Relaxed structures: amorphous Si34Ge33Te33

A learned potential made each cell by melting and quenching, and DFT then relaxed it at 0 K.

A cell of the glass, with its volume free (33 Ge, 34 Si and 33 Te atoms), relaxed in r2SCAN+rVV10:
100
Lattice="13.9392 0 0 0 13.9392 0 0 0 13.9392" pbc="T T T"
Si 9.75 6.816 0.176
Ge 0.896 8.891 0.169
Si 13.393 2.205 0.323
Si 11.652 5.445 0.434
Si 10.632 9.017 0.405
Si 4.605 5.231 0.552
Ge 1.524 12.81 0.926
Si 6.787 4.432 1.161
Ge 10.544 12.567 1.393
Si 2.33 4.989 1.511
Si 12.746 9.172 1.477
Te 8.843 10.494 1.477
Si 1.573 7.2 1.823
Ge 10.177 1.134 1.926
Ge 8.315 6.18 2.042
Te 4.912 11.206 2.149
Si 4.757 8.759 2.202
Te 6.14 2.35 2.403
Si 12.609 1.607 2.478
Te 12.731 11.488 2.586
Si 11.994 5.492 2.715
Ge 13.399 7.379 2.968
Ge 6.625 7.602 3.136
Te 2.413 1.527 3.169
Si 8.318 1.634 3.459
Si 1.585 3.872 3.494
Si 2.915 8.101 3.491
Ge 13.093 3.634 3.624
Si 9.903 5.437 3.708
Ge 0.225 0.119 3.878
Te 5.389 5.487 4.218
Te 1.701 10.133 4.48
Ge 7.641 13.527 4.629
Ge 8.529 11.056 4.664
Ge 8.984 3.524 4.859
Te 11.265 9.435 4.911
Te 10.344 13.46 5.027
Ge 13.717 8.444 5.15
Te 6.87 8.913 5.324
Ge 3.52 6.858 5.503
Ge 2.123 4.816 5.659
Te 10.514 6.834 5.792
Si 12.74 3.373 5.981
Ge 7.334 5.025 6.027
Te 4.796 1.856 6.202
Te 13.911 1.188 6.414
Ge 10.504 2.95 6.738
Si 6.55 0.045 6.783
Ge 3.906 8.86 7.021
Ge 0.077 5.088 7.094
Ge 8.063 7.226 7.209
Ge 10.068 0.579 7.367
Te 8.926 10.793 7.406
Te 4.956 12.102 7.405
Si 6.022 3.692 7.492
Ge 13.886 7.53 7.49
Ge 2.639 3.302 7.594
Si 7.967 0.732 8.492
Si 1.953 8.424 8.459
Te 4.32 5.143 8.565
Te 1.542 10.909 8.608
Si 6.703 10.76 8.667
Te 9.487 4.378 8.77
Te 11.112 12.583 8.814
Te 11.825 8.456 8.856
Te 5.753 8.395 8.98
Si 7.415 2.904 9.181
Te 0.67 3.783 9.329
Te 2.438 0.258 9.652
Te 12.096 1.062 10.074
Si 8.137 13.524 10.503
Te 2.436 7.474 10.757
Te 9.129 9.479 10.851
Si 0.459 11.098 10.879
Si 12.903 9.292 11.005
Ge 7.28 11.318 10.953
Ge 0.218 13.537 11.043
Te 12.004 4.562 11.19
Si 6.473 2.818 11.433
Si 4.032 13.582 11.542
Si 6.276 0.475 11.644
Ge 10.044 0.357 11.84
Te 4.088 11.05 11.813
Ge 2.216 2.734 11.959
Te 4.427 4.4 11.965
Te 8.415 6.087 12.081
Si 0.305 7.718 12.127
Ge 11.133 10.227 12.345
Si 13.498 5.654 12.917
Ge 11.429 12.638 13.047
Ge 7.937 3.68 13.132
Ge 1.704 11.039 13.052
Si 11.534 3.319 13.401
Ge 13.704 13.877 13.426
Ge 6.347 10.942 13.534
Si 9.652 2.016 13.583
Te 3.273 0.791 13.709
Si 1.025 3.956 13.762
Te 4.733 7.694 13.804
Te 6.954 13.578 13.938

A cell of the glass, with its volume free (33 Ge, 34 Si and 33 Te atoms), relaxed in r2SCAN+rVV10:
100
Lattice="14.0349 0 0 0 14.0349 0 0 0 14.0349" pbc="T T T"
Te 8.13 0.724 0.05
Ge 9.112 6.903 0.148
Ge 3.264 3.01 0.227
Te 6.453 4.371 0.393
Te 0.697 2.333 0.875
Te 11.278 8.168 0.878
Ge 6.096 13.201 0.98
Ge 1.603 13.836 1.34
Ge 4.041 5.178 1.55
Te 10.455 3.634 1.708
Te 4.076 0.969 1.8
Ge 1.386 9.432 1.751
Ge 3.776 10.29 1.809
Ge 8.317 5.327 1.906
Si 9.061 1.589 2.224
Te 0.898 6.825 2.334
Te 10.887 14.009 2.913
Te 5.49 8.573 3.004
Te 7.561 12.327 3.137
Te 13.717 10.837 3.171
Ge 0.56 3.222 3.46
Te 3.595 12.086 3.676
Te 7.259 2.472 3.865
Te 3.362 3.591 3.995
Ge 11.896 3.667 4.132
Si 8.069 4.892 4.293
Si 6.803 10.37 4.498
Te 0.965 0.667 4.559
Si 1.709 7.12 4.701
Te 9.135 9.402 4.691
Si 11.3 1.422 4.948
Te 12.23 7.434 5.023
Ge 3.745 8.273 4.992
Ge 10.124 4.659 5.514
Si 2.177 5.045 5.708
Si 3.424 10.567 5.702
Si 0.176 10.732 5.655
Si 13.041 0.333 6.09
Ge 7.174 6.237 6.136
Si 0.272 8.399 6.094
Te 12.03 11.999 6.181
Te 9.353 0.859 6.512
Si 5.562 10.673 6.53
Te 0.001 3.973 6.6
Si 5.029 7.106 6.668
Ge 1.835 12.068 6.716
Si 10.671 6.628 6.818
Si 8.762 7.987 6.755
Te 5.379 2.985 7.015
Si 9.345 3.234 7.273
Si 3.953 5.094 7.255
Te 5.832 13.082 7.288
Si 7.337 4.396 7.72
Si 5.611 8.873 8.104
Si 0.67 7.601 8.296
Si 13.62 0.775 8.405
Te 2.155 1.089 8.398
Si 13.686 5.532 8.611
Si 7.829 8.934 8.762
Te 11.435 9.539 8.843
Si 11.41 5.811 8.911
Si 1.072 11.293 8.904
Ge 10.528 3.592 9.303
Te 9.197 13.016 9.356
Si 3.491 4.938 9.481
Si 13.892 9.374 9.561
Ge 2.544 7.122 9.736
Si 13.499 12.835 9.694
Si 12.495 2.326 9.821
Ge 5.199 12.489 9.791
Si 11.333 11.846 9.949
Ge 4.188 8.947 10.036
Si 2.324 2.972 10.07
Ge 7.53 4.998 10.057
Ge 7.521 11.131 10.063
Ge 0.176 3.926 10.336
Ge 3.091 11.149 10.255
Ge 8.35 7.311 10.406
Si 10.68 7.03 10.8
Te 5.576 0.666 11.228
Ge 8.897 3.262 11.238
Te 5.231 5.155 11.271
Si 1.47 7.095 11.876
Si 14.026 8.87 11.851
Si 13.766 13.616 11.896
Te 11.825 1.202 11.996
Ge 3.258 1.804 11.984
Ge 11.003 10.847 12.122
Ge 11.751 8.521 12.359
Ge 5.144 8.915 12.391
Te 10.394 5.134 12.563
Ge 7.559 8.12 12.593
Ge 2.821 11.727 12.611
Te 0.244 5.057 12.69
Te 8.324 10.739 12.691
Ge 1.899 13.978 12.849
Ge 0.888 10.376 13.48
Te 3.295 7.424 13.615
Ge 4.949 11.113 13.756
Te 12.819 12.05 13.767

A cell of the glass, with its volume free (33 Ge, 34 Si and 33 Te atoms), relaxed in r2SCAN+rVV10:
100
Lattice="13.9831 0 0 0 13.9831 0 0 0 13.9831" pbc="T T T"
Te 4.399 4.23 0.097
Si 9.64 11.213 0.067
Ge 5.784 11.727 0.132
Ge 7.949 8.06 0.273
Te 0.365 6.076 0.371
Si 0.559 13.876 0.352
Te 6.58 0.376 0.73
Si 7.645 10.366 0.919
Te 3.929 8.149 1.008
Ge 2.793 5.799 1.426
Si 11.001 12.575 1.447
Ge 3.762 12.178 1.463
Si 4.108 0.573 1.733
Si 11.209 7.623 2.116
Ge 8.827 4.151 2.189
Si 13.562 7.672 2.201
Te 7.189 6.468 2.326
Ge 0.28 10.019 2.364
Te 10.08 0.605 2.695
Te 1.121 13.663 2.798
Si 12.268 11.319 3.045
Si 10.488 5.628 3.1
Ge 7.552 0.157 3.214
Ge 7.805 10.228 3.284
Te 12.568 4.099 3.396
Ge 4.77 8.665 3.479
Ge 3.799 10.927 3.576
Te 6.683 2.661 3.823
Ge 2.289 5.414 3.773
Te 10.473 9.538 3.769
Ge 4.257 1.631 3.947
Si 0.024 6.16 3.895
Ge 13.088 0.978 3.992
Si 1.62 10.467 4.402
Ge 7.05 8.134 4.458
Si 7.216 12.148 4.666
Ge 2.67 3.274 4.844
Ge 3.467 7.174 4.933
Si 4.943 12.088 5.315
Te 12.527 12.571 5.419
Si 0.727 2.058 5.534
Te 9.821 5.874 5.556
Te 13.223 7.4 5.897
Ge 1.652 8.516 5.904
Ge 4.303 0.281 6.011
Ge 11.583 3.875 6.034
Si 1.085 12.18 5.972
Te 10.101 1.735 6.286
Te 5.182 5.917 6.409
Ge 7.741 3.072 6.45
Te 8.9 12.043 6.491
Si 1.914 0.339 6.607
Si 3.384 4.232 6.989
Ge 13.853 3.578 7.247
Si 6.113 1.365 7.284
Te 4.404 10.585 7.306
Si 1.989 11.255 7.966
Ge 1.481 5.413 8.074
Te 7.428 8.421 8.137
Ge 1.473 8.983 8.315
Te 11.174 9.004 8.391
Ge 4.636 2.797 8.464
Ge 7.329 11.305 8.611
Si 1.367 0.655 8.914
Te 13.115 1.83 9.067
Te 7.296 0.313 9.275
Te 11.643 12.669 9.417
Si 13.424 9.162 9.538
Ge 8.754 3.292 9.653
Si 1.566 12.505 9.931
Si 2.898 2.125 9.955
Si 9.377 11.537 10.028
Te 9.879 5.862 10.169
Te 3.202 8.639 10.201
Te 6.145 3.965 10.34
Si 8.324 7.883 10.373
Te 1.939 4.385 10.487
Si 13.544 11.306 10.537
Si 10.02 9.445 10.655
Te 13.426 7.372 11.26
Ge 6.49 1.522 11.558
Ge 11.067 0.407 11.72
Te 5.105 11.059 11.656
Si 3.162 12.716 11.7
Ge 4.019 1.003 11.761
Ge 9.472 2.428 12.128
Te 6.519 7.631 12.107
Te 8.839 12.838 12.222
Te 11.876 3.767 12.583
Ge 1.714 8.066 12.569
Si 10.262 5.612 12.714
Ge 11.053 9.636 12.81
Si 13.005 11.028 12.809
Te 8.147 4.466 13.546
Ge 12.376 13.228 13.59
Si 2.088 12.176 13.723
Te 0.872 2.314 13.78
Si 3.336 1.927 13.909
Si 10.34 7.658 13.923
Si 0.895 10.163 13.895

A cell of the glass, with its volume free (33 Ge, 34 Si and 33 Te atoms), relaxed in r2SCAN+rVV10:
100
Lattice="13.9446 0 0 0 13.9446 0 0 0 13.9446" pbc="T T T"
Te 7.126 12.026 0.056
Si 5.559 3.999 0.302
Si 9.389 8.948 0.294
Si 1.812 6.87 0.397
Si 13.886 12.348 0.39
Si 7.623 4.87 1.041
Ge 4.727 12.028 1.035
Ge 5.576 8.306 1.137
Ge 12.198 2.736 1.186
Te 0.86 2.667 1.339
Te 12.225 10.64 1.264
Si 3.271 0.061 1.454
Ge 11.809 0.328 1.549
Te 9.173 0.968 1.502
Te 1.774 9.199 1.597
Si 1.97 4.912 1.732
Si 4.09 3.977 2.127
Si 11.663 6.457 2.11
Ge 1.451 12.648 2.245
Si 6.677 6.59 2.345
Si 8.866 3.357 2.45
Ge 10.111 8.318 2.562
Ge 11.092 4.211 2.805
Si 3.83 1.808 3.02
Te 4.807 10.022 3.037
Te 9.013 11.908 3.375
Ge 13.436 7.12 3.602
Te 6.076 0.752 3.665
Ge 5.011 5.558 3.675
Si 1.279 5.57 3.833
Si 8.181 7.555 3.79
Ge 0.095 9.575 3.788
Ge 11.109 10.291 3.954
Te 12.174 0.429 4.229
Si 0.696 13.826 4.218
Si 7.632 2.676 4.34
Si 2.077 1.782 4.674
Ge 6.903 9.409 4.65
Ge 12.163 3.92 4.997
Ge 3.135 6.511 5.028
Ge 0.668 3.716 5.161
Si 6.31 4.347 5.234
Te 8.444 5.786 5.681
Te 12.017 6.517 5.721
Te 2.023 8.848 5.677
Ge 8.271 11.129 5.706
Ge 3.356 11.277 5.895
Te 8.995 1.582 6.223
Te 0.846 12.217 6.215
Te 5.644 8.471 6.744
Te 10.149 9.723 6.7
Te 3.401 1.354 6.876
Ge 11.22 2.869 6.985
Ge 4.779 3.676 6.992
Te 6.844 12.837 6.985
Si 3.093 5.402 7.194
Ge 0.946 4.348 7.528
Te 12.971 1.022 7.705
Ge 7.949 7.715 7.912
Ge 13.249 6.066 8.388
Ge 3.724 10.861 8.413
Ge 1.214 2.187 8.792
Te 10.922 4.631 8.817
Te 6.474 3.541 9.009
Ge 4.102 6.61 9.011
Si 5.962 11.554 8.969
Si 6.483 6.057 9.191
Te 0.764 8.885 9.508
Si 3.265 8.82 9.653
Te 2.06 12.615 9.703
Te 7.804 9.992 9.848
Ge 12.31 12.067 9.766
Te 9.865 13.213 9.999
Te 6.024 13.613 10.444
Te 10.616 7.872 10.468
Te 3.157 4.801 10.828
Ge 0.484 5.576 10.76
Ge 11.843 10.081 11.329
Te 13.736 3.134 11.539
Ge 6.829 6.396 11.526
Si 3.784 13.018 11.457
Si 6.546 8.793 11.692
Ge 4.18 9.124 11.831
Si 0.037 9.146 11.956
Te 9.562 3.317 12.137
Te 13.051 13.514 12.152
Si 4.87 5.553 12.615
Ge 10.3 13.431 12.631
Si 0.105 6.939 12.759
Si 8.585 5.52 12.921
Si 10.177 7.216 12.869
Te 3.272 1.192 12.969
Ge 3.534 11.176 12.97
Si 11.881 3.911 13.087
Te 6.091 1.779 13.212
Ge 10.509 10.864 13.233
Si 1.229 10.621 13.407
Si 3.909 7.444 13.535
Si 12.058 6.194 13.746
Si 7.194 9.508 13.793

A cell of the glass, with its volume free (33 Ge, 34 Si and 33 Te atoms), relaxed in r2SCAN+rVV10:
100
Lattice="13.9976 0 0 0 13.9976 0 0 0 13.9976" pbc="T T T"
Si 0.351 5.881 0.054
Ge 5.037 0.446 0.182
Ge 8.658 1.669 0.404
Si 0.343 3.549 0.457
Te 2.484 9.295 0.64
Si 6.946 5.934 0.677
Si 7.508 11.742 0.745
Si 10.894 4.992 0.826
Si 9.704 10.978 0.819
Si 10.938 1.035 0.851
Ge 2.548 6.554 1.04
Te 12.425 6.933 1.336
Ge 12.165 3.064 1.428
Ge 13.935 10.091 1.362
Te 9.231 8.637 1.598
Te 0.744 12.769 1.605
Te 2.454 3.162 1.85
Ge 8.78 4.832 2.016
Te 5.568 7.199 2.278
Te 4.288 13.444 2.45
Si 8.07 2.585 2.522
Te 11.117 11.534 2.836
Si 11.18 0.07 2.941
Ge 6.475 12.097 2.902
Te 5.76 3.031 3.31
Ge 3.028 9.343 3.299
Ge 13.474 0.462 3.803
Ge 9.261 1.063 4.041
Te 12.532 3.308 4.045
Te 2.401 6.909 4.107
Te 8.641 6.136 4.288
Te 5.436 10.131 4.344
Ge 5.943 5.544 4.449
Te 1.13 10.753 4.438
Ge 7.79 13.151 4.81
Te 12.266 7.46 5.02
Ge 3.643 12.409 5.292
Te 9.095 10.439 5.445
Ge 10.34 2.698 5.543
Ge 0.711 8.322 5.684
Ge 12.802 13.115 5.98
Te 2.711 0.915 6.232
Te 5.78 13.99 6.175
Ge 8.427 4.254 6.379
Ge 11.457 10.897 6.662
Te 6.327 7.726 6.985
Te 11.634 1.157 7.27
Si 11.937 8.535 7.262
Si 8.156 9.395 7.589
Te 3.47 11.11 7.686
Si 0.172 12.77 8.002
Te 4.455 3.787 8.249
Si 9.213 5.754 8.246
Si 9.917 8.001 8.331
Te 8.363 2.037 8.357
Te 1.871 7.116 8.401
Si 1.042 10.639 8.443
Ge 2.363 13.645 8.485
Te 11.661 5.042 8.559
Te 6.936 11.365 8.675
Te 0.611 2.679 8.773
Si 13.824 8.649 8.758
Te 10.528 11.995 8.98
Si 6.164 2.466 9.617
Ge 5.797 0.12 9.717
Te 5.902 7.496 9.714
Ge 12.836 12.936 9.929
Si 2.589 3.756 9.987
Si 7.823 5.863 10.213
Si 2.007 5.916 10.644
Ge 10.599 8.336 10.619
Ge 3.602 0.203 10.701
Ge 9.28 1.142 10.68
Te 2.051 10.554 10.816
Si 11.628 0.748 10.918
Si 13.143 2.527 10.876
Si 12.975 8.46 11.049
Si 7.752 11.312 11.046
Ge 12.198 4.69 11.087
Si 9.949 10.593 11.068
Si 6.904 3.947 11.253
Si 7.481 13.632 11.42
Si 0.091 11.86 11.697
Ge 2.871 2.266 11.794
Ge 13.902 6.311 11.757
Si 9.221 6.83 11.838
Ge 8.828 2.977 12.303
Te 3.844 6.61 12.434
Si 10.319 4.873 12.568
Ge 0.637 2.011 12.652
Te 3.678 12.667 12.8
Ge 13.06 10.11 12.911
Te 6.467 9.971 12.98
Si 11.04 11.445 12.959
Ge 5.566 4.633 13.124
Si 11.712 13.757 13.06
Ge 0.117 13.68 13.251
Si 7.989 7.777 13.583
Si 7.293 13.84 13.718
Ge 4.14 2.731 13.839

A cell of the glass, with its volume free (33 Ge, 34 Si and 33 Te atoms), relaxed in r2SCAN+rVV10:
100
Lattice="13.9436 0 0 0 13.9436 0 0 0 13.9436" pbc="T T T"
Ge 10.381 4.159 0.137
Si 5.485 9.911 0.341
Si 2.318 12.259 0.474
Te 9.726 0.905 0.551
Si 10.177 8.621 0.588
Si 1.915 0.636 0.801
Ge 2.809 4.971 0.889
Ge 8.198 7.405 1.047
Te 5.594 0.385 1.056
Si 0.94 8.537 1.129
Si 2.935 7.33 1.156
Te 13.366 1.047 1.285
Te 6.34 4.03 1.417
Ge 4.512 11.911 1.357
Ge 13.11 3.865 1.538
Ge 12.619 11.386 1.542
Si 0.968 10.829 1.819
Ge 6.329 8.557 2.11
Ge 11.711 9.247 2.329
Te 8.422 11.728 2.315
Ge 3.517 1.305 2.508
Si 3.944 3.665 2.493
Te 13.383 7.232 2.636
Ge 10.973 12.995 2.813
Ge 4.415 7.348 3.085
Te 9.029 1.694 3.203
Te 9.378 6.36 3.208
Ge 7.047 13.831 3.549
Te 0.79 3.399 3.733
Si 7.367 9.924 3.763
Ge 4.106 11.918 3.799
Si 1.768 11.256 3.991
Si 4.6 5.119 4.131
Si 9.025 8.537 4.598
Si 11.133 9.518 4.637
Ge 3.633 0.21 4.773
Te 1 13.472 4.926
Te 6.815 4.345 5.088
Si 4.029 8.651 5.052
Si 5.491 10.455 5.053
Te 11.633 11.89 5.191
Ge 1.84 9.456 5.599
Ge 5.877 1.191 5.832
Ge 0.7 5.092 5.757
Te 10.976 4.289 5.955
Si 0.4 7.59 6.158
Te 3.359 4.973 6.387
Si 12.161 8.331 6.42
Ge 8.93 2.176 6.451
Te 7.629 13.087 6.622
Ge 8.585 7.64 6.712
Ge 4.692 7.253 6.812
Si 6.788 6.142 6.859
Ge 5.787 11.326 7.238
Te 11.148 0.796 7.291
Ge 10.725 6.568 7.267
Ge 2.025 10.61 7.813
Si 12.047 3.031 7.925
Te 0.57 3.385 7.893
Te 3.657 12.645 8.004
Te 5.406 1.902 8.453
Si 7.679 3.026 8.516
Si 12.202 9.616 8.471
Te 13.704 11.664 8.57
Te 0.897 7.084 8.748
Si 8.424 8.843 8.774
Te 9.999 10.809 8.854
Si 6.306 9.745 8.992
Ge 7.092 5.318 9.088
Si 4.672 7.987 9.066
Ge 2.591 8.994 9.558
Ge 10.985 6.297 9.736
Si 11.108 3.897 9.899
Ge 3.026 4.328 10.064
Si 4.989 5.928 10.141
Si 9.141 2.691 10.27
Ge 8.656 6.931 10.276
Ge 12.774 8.036 10.311
Te 9.74 0.304 10.811
Te 0.811 1.109 10.806
Te 6.432 11.378 10.886
Te 1.334 5.725 11.815
Te 4.264 2.709 11.945
Si 2.356 9.429 11.915
Te 2.653 11.949 11.932
Te 12.196 3.379 12.157
Te 8.119 3.799 12.31
Si 5.323 6.614 12.317
Ge 12.457 0.622 12.381
Ge 7.546 7.39 12.48
Ge 7.759 1.012 12.66
Ge 0.109 8.848 12.689
Si 7.236 9.812 12.714
Te 12.865 11.231 12.829
Si 1.914 2.077 12.865
Te 9.653 10.546 12.931
Te 11.359 6.717 13.303
Si 4.008 8.343 13.261
Si 4.763 4.713 13.526
Si 0.956 4.067 13.723
